Relaxed structures: amorphous Co53Y25Fe22

A learned potential made each cell by melting and quenching, and DFT then relaxed it at 0 K.

A cell of the glass, with its volume free (53 Co, 22 Fe and 25 Y atoms), relaxed in r2SCAN:
100
Lattice="11.6678 0 0 0 11.6678 0 0 0 11.6678" pbc="T T T"
Co 0.488 0.808 0.042
Y 9.034 8.881 0.019
Co 4.735 8.265 0.074
Fe 2.777 4.219 0.299
Co 5.512 0.091 0.658
Fe 10.637 2.449 0.673
Co 6.991 3.92 0.708
Co 11.632 4.634 0.866
Co 11.619 10.428 0.94
Fe 9.477 0.214 0.962
Co 8.848 6.163 1.206
Co 4.809 2.444 1.285
Y 2.347 8.737 1.339
Co 7.42 1.533 1.455
Co 1.42 2.801 1.461
Co 6.762 8.114 1.535
Co 4.72 4.913 1.565
Co 2.279 5.914 1.834
Co 7.622 10.485 1.785
Co 5.041 9.853 1.872
Y 11.198 7.327 2.015
Y 3.025 0.325 2.315
Fe 6.758 5.813 2.257
Co 4.727 7.232 2.312
Fe 9.932 10.087 2.622
Y 9.113 3.594 2.762
Y 11.579 0.946 2.865
Fe 6.241 3.246 2.878
Co 3.36 3.538 2.932
Fe 8.491 7.8 3.107
Co 8.904 0.674 3.29
Co 0.656 9.906 3.307
Y 0.739 4.551 3.641
Co 6.41 9.231 3.596
Y 6.16 0.372 3.726
Co 3.29 6.253 3.906
Co 1.33 7.582 3.979
Co 7.672 5.412 4.248
Fe 5.207 4.89 4.337
Co 10.434 8.56 4.416
Fe 2.099 2.192 4.51
Fe 5.912 7.187 4.462
Co 8.439 10.108 4.45
Y 3.549 9.184 4.574
Fe 4.54 2.493 4.738
Co 10.649 11.019 4.889
Co 1.57 11.591 5.093
Fe 7.068 3.298 5.177
Co 11.466 1.868 5.398
Fe 3.064 4.389 5.525
Y 10.062 6.127 5.474
Co 7.961 7.878 5.487
Co 3.888 0.332 5.579
Fe 0.625 9.422 5.553
Co 9.519 3.559 6.12
Co 0.93 3.751 6.208
Y 8.798 0.956 6.293
Co 4.602 6.337 6.327
Fe 6.948 5.705 6.412
Y 6.324 9.963 6.389
Y 1.594 6.824 6.577
Fe 5.74 1.609 6.745
Co 5.077 3.944 6.712
Co 0.004 11.536 7.027
Y 9.812 9.246 7.128
Y 2.713 1.945 7.315
Co 7.393 3.46 7.47
Fe 11.318 2.128 7.669
Co 11.212 4.617 7.676
Co 7.335 7.765 7.727
Y 2.402 10.249 7.801
Co 6.005 5.25 8.499
Co 9.347 3.025 8.697
Y 9.03 5.934 8.726
Y 4.883 7.95 8.773
Co 5.253 2.828 8.85
Y 3.121 5.028 8.894
Fe 7.495 1.57 8.958
Co 0.983 0.629 9.144
Co 0.23 6.19 9.138
Fe 7.611 9.676 9.243
Y 5.336 11.479 9.153
Y 10.086 0.216 9.694
Co 7.29 3.822 9.875
Y 0.167 8.817 9.971
Y 0.243 3.464 10.115
Co 2.749 8.321 10.337
Y 3.176 1.623 10.827
Co 1.771 10.784 10.802
Co 4.993 4.107 10.892
Fe 6.153 2.01 11.024
Y 6.722 6.43 11.043
Co 10.672 6.238 11.073
Co 7.602 11.647 11.056
Co 8.63 2.183 11.156
Co 3.943 10.322 11.221
Fe 9.22 4.398 11.308
Fe 1.448 6.349 11.25
Co 6.377 9.716 11.291
Co 3.782 6.265 11.503

A cell of the glass, with its volume free (53 Co, 22 Fe and 25 Y atoms), relaxed in r2SCAN:
100
Lattice="11.692 0 0 0 11.692 0 0 0 11.692" pbc="T T T"
Co 4.311 6.63 0.033
Fe 5.571 11.235 0.015
Co 10.591 6.948 0.156
Co 2.858 4.897 0.323
Co 6.667 7.169 0.309
Y 1.765 7.92 0.367
Fe 8.693 8.346 0.503
Y 5.892 4.395 0.633
Co 11.598 11.641 0.702
Co 10.571 4.355 0.793
Y 8.596 0.074 0.901
Co 6.052 1.709 0.923
Co 3.77 0.636 1.331
Co 6.559 9.513 1.298
Fe 8.562 3.131 1.362
Fe 3.459 2.914 1.479
Co 10.905 9.416 1.47
Fe 10.852 2.054 1.643
Fe 8.537 5.758 1.609
Co 4.021 9.982 1.724
Co 1.513 1.212 1.798
Co 4.923 7.815 2.013
Co 1.513 10.224 1.969
Co 1.055 3.779 2.135
Fe 0.122 6.032 2.293
Co 9.871 7.436 2.487
Co 5.766 11.563 2.499
Co 7.262 7.698 2.592
Fe 8.603 9.6 2.672
Y 3.09 5.866 2.845
Co 7.283 1.567 2.943
Co 6.107 5.768 2.926
Fe 10.213 4.254 3.115
Fe 0.683 8.355 3.308
Co 5.063 2.16 3.375
Co 7.501 3.895 3.435
Co 9.42 2.114 3.598
Co 3.114 8.817 3.608
Fe 5.749 9.548 3.598
Y 10.956 11.356 3.58
Fe 0.434 2.192 3.745
Fe 2.83 3.055 3.861
Y 2.943 0.09 4.005
Fe 8.179 6.16 4.086
Co 7.855 11.273 4.106
Co 5.122 4.233 4.378
Co 10.23 8.807 4.378
Fe 0.745 4.474 4.487
Fe 10.612 6.399 4.512
Co 8.005 8.661 4.669
Co 1.214 6.687 4.828
Co 5.633 0.168 4.882
Y 5.463 7.218 5.156
Co 1.337 9.714 5.165
Co 9.193 4.456 5.263
Co 3.077 4.849 5.475
Co 4.213 9.725 5.465
Y 7.541 1.876 5.825
Co 1.674 2.281 5.811
Fe 6.87 4.741 5.911
Fe 6.69 9.995 6.037
Fe 0.709 0.08 6.112
Fe 11.512 8.088 6.146
Y 10.776 2.482 6.279
Y 4.251 2.486 6.532
Co 11.171 5.504 6.621
Y 9.516 10.512 6.655
Y 8.656 7.136 6.932
Y 2.571 7.626 6.91
Co 1.46 4.486 7.035
Co 4.799 5.329 6.976
Co 5.606 11.668 7.265
Co 4.974 9.007 7.516
Co 0.303 9.912 7.538
Co 9.261 4.508 7.594
Y 2.891 11.164 7.617
Co 1.735 2.463 8.206
Co 7.254 9.422 8.324
Y 6.678 3.705 8.576
Fe 11.486 3.867 8.75
Y 11.474 0.705 9.004
Co 9.336 2.666 8.955
Y 11.568 6.831 9.059
Y 5.923 7.022 9.24
Co 1.467 9.084 9.194
Y 7.637 0.355 9.262
Y 3.006 5.082 9.333
Fe 5.222 10.333 9.405
Co 3.588 8.491 9.498
Co 8.515 7.871 9.809
Y 4.423 1.794 10.242
Y 10.484 9.642 10.31
Y 8.948 5.148 10.497
Co 7.11 9.515 10.71
Co 7.513 2.403 10.996
Co 9.869 2.253 11.141
Y 2.407 10.947 11.071
Y 1.121 2.71 11.188
Co 4.775 8.9 11.428
Co 0.667 5.461 11.641

A cell of the glass, with its volume free (53 Co, 22 Fe and 25 Y atoms), relaxed in r2SCAN:
100
Lattice="11.6713 0 0 0 11.6713 0 0 0 11.6713" pbc="T T T"
Fe 11.002 3.798 0.057
Co 9.562 5.698 0.387
Co 5.677 6.059 0.357
Co 3.48 4.982 0.543
Co 3.129 9.066 0.53
Co 1.022 10.077 0.457
Co 9.948 1.419 0.564
Fe 5.495 8.348 0.577
Fe 7.909 7.568 0.799
Fe 5.245 10.899 0.783
Co 5.489 3.489 0.96
Co 1.397 3.822 1.088
Y 9.673 10.249 1.088
Fe 7.446 4.828 1.194
Co 4.288 1.285 1.548
Co 3.771 7.014 1.658
Co 10.124 7.609 1.707
Co 9.371 3.56 1.818
Y 7.437 1.408 1.907
Fe 2.815 11.048 1.864
Fe 6.906 9.638 2.14
Co 11.355 5.217 2.156
Fe 11.46 2.414 2.273
Fe 3.302 3.365 2.36
Co 0.364 11.491 2.376
Co 2.135 5.682 2.558
Co 6.297 7.197 2.552
Co 4.493 9.077 2.567
Co 2.025 1.454 2.733
Fe 5.171 5.147 2.673
Co 8.847 5.931 2.817
Y 1.535 8.481 2.877
Co 9.973 0.735 3.038
Co 5.258 2.788 3.341
Fe 8.572 8.253 3.469
Co 1.28 3.684 3.599
Fe 7.376 4.082 3.577
Co 11.01 6.98 3.722
Co 8.179 10.688 3.756
Y 5.24 11.525 3.777
Fe 4.242 7.013 4.186
Co 3.402 4.811 4.319
Co 2.058 11.086 4.254
Y 10.243 4.017 4.492
Fe 6.132 8.713 4.477
Y 10.807 9.995 4.53
Co 7.073 6.339 4.572
Co 3.635 9.483 4.596
Co 1.178 5.978 4.735
Fe 8.487 1.112 4.778
Co 6.581 2.386 5.086
Y 0.215 1.314 5.178
Y 3.408 2.221 5.348
Co 5.548 4.605 5.28
Co 1.272 3.904 5.917
Y 9.879 6.975 6.142
Fe 3.156 11.141 6.32
Y 8.065 9.718 6.373
Y 1.829 8.478 6.502
Co 4.847 9.277 6.537
Y 5.945 0.268 6.933
Y 7.936 4.032 6.973
Y 3.342 5.334 6.999
Fe 0.522 5.7 7.118
Co 5.554 3.212 7.243
Y 6.307 6.912 7.267
Co 10.777 3.602 7.354
Y 9.312 1.08 7.632
Co 1.056 2.485 7.697
Co 10.334 10.004 8.034
Y 0.921 11.427 8.289
Co 3.748 10.413 8.443
Co 11.583 8.076 8.516
Co 3.983 7.91 8.582
Co 6.108 9.346 8.595
Y 3.627 1.633 8.846
Co 6.497 1.852 8.936
Fe 1.841 6.923 8.93
Co 7.839 10.876 8.947
Y 10.309 5.445 9.265
Co 11.013 2.374 9.451
Y 8.893 8.387 9.746
Y 1.656 4.175 9.85
Y 5.329 4.472 9.827
Co 5.641 11.354 9.808
Fe 2.159 9.204 9.92
Co 6.118 7.497 10.142
Fe 10.105 0.051 10.212
Co 11.48 9.735 10.189
Co 4.567 9.381 10.38
Y 8.366 3.04 10.611
Co 7.758 5.93 10.629
Fe 3.694 7.011 10.768
Co 7.799 0.344 10.928
Co 3.415 11.372 11.075
Fe 5.578 1.563 11.156
Co 6.993 9.807 11.2
Y 1.016 1.158 11.564
Co 3.435 2.694 11.634
Y 0.727 6.968 11.656

A cell of the glass, with its volume free (53 Co, 22 Fe and 25 Y atoms), relaxed in r2SCAN:
100
Lattice="11.7102 0 0 0 11.7102 0 0 0 11.7102" pbc="T T T"
Co 3.243 1.274 0.23
Co 11.376 8.361 0.465
Y 5.461 10.974 0.733
Fe 8.516 11.102 0.834
Co 2.015 3.108 0.922
Y 7.605 2.011 1.039
Y 9.963 4.226 1.158
Co 3.057 5.121 1.195
Co 5.427 5.575 1.254
Fe 3.531 8.849 1.309
Co 10.416 1.419 1.404
Fe 5.86 8.117 1.44
Fe 1.124 0.594 1.46
Co 7.604 6.433 1.472
Fe 1.264 9.719 1.477
Co 1.662 7.263 1.69
Co 10.903 10.745 1.72
Co 10.935 6.604 1.907
Y 4.576 2.753 2.127
Co 0.969 5.036 2.076
Y 8.934 8.821 2.196
Co 3.09 11.13 2.332
Co 0.421 2.786 2.565
Fe 9.004 0.17 3.057
Co 6.88 10.781 3.204
Fe 11.598 8.392 3.321
Co 4.763 9.552 3.303
Y 4.057 6.596 3.426
Co 4.903 0.25 3.464
Fe 11.378 0.823 3.528
Y 7.394 4.681 3.519
Co 2.432 8.785 3.49
Co 9.678 2.594 3.559
Fe 1.055 10.628 3.656
Fe 2.149 1.158 3.847
Fe 11.08 4.547 3.881
Fe 9.65 6.539 3.907
Co 0.979 6.432 4.009
Y 2.399 3.927 4.177
Y 6.831 8.039 4.403
Fe 10.534 10.383 4.371
Y 7.097 1.602 4.661
Fe 3.151 10.814 4.869
Co 0.089 2.544 5.134
Fe 8.317 10.555 5.129
Co 4.133 1.411 5.217
Co 4.97 3.593 5.199
Co 9.863 0.917 5.343
Co 9.737 8.447 5.398
Co 4.044 8.659 5.574
Fe 0.463 0.023 5.819
Co 6.076 5.477 5.859
Co 8.195 6.377 5.919
Co 11.006 6.51 5.896
Co 0.634 4.605 6.116
Y 1.165 8.723 6.097
Y 9.468 3.892 6.339
Y 5.721 10.701 6.419
Y 3.383 5.789 6.908
Co 5.666 7.559 6.915
Co 10.096 10.457 6.885
Y 2.186 2.071 7.025
Co 7.851 8.725 6.953
Co 2.719 10.857 7.12
Fe 8.637 0.604 7.242
Co 10.969 1.429 7.472
Y 5.896 2.628 7.582
Fe 9.53 7.185 7.655
Co 0.708 6.143 7.877
Fe 3.902 8.905 8.006
Co 0.055 3.598 8.117
Co 0.648 11.277 8.225
Y 7.122 5.741 8.569
Co 10.487 5.396 8.811
Fe 8.698 9.346 8.994
Co 4.643 6.953 9.147
Y 11.473 8.549 9.093
Co 6.242 8.909 9.117
Co 10.196 11.375 9.088
Co 2.406 7.329 9.202
Y 4.013 0.059 9.347
Co 2.139 9.872 9.315
Y 9.351 2.833 9.633
Y 7.411 11.705 9.824
Co 6.745 3.131 10.15
Y 0.807 1.716 10.338
Y 4.204 4.205 10.46
Co 4.223 8.966 10.506
Y 0.891 5.591 10.874
Y 9.18 6.896 10.902
Co 5.296 1.707 11.042
Fe 6.025 6.962 11.033
Fe 0.28 10.612 11.012
Co 9.705 9.753 11.109
Co 10.057 0.444 11.195
Co 1.83 8.437 11.188
Co 7.316 8.998 11.295
Co 7.184 4.765 11.625
Co 2.593 10.792 11.565
Co 3.691 6.925 11.675
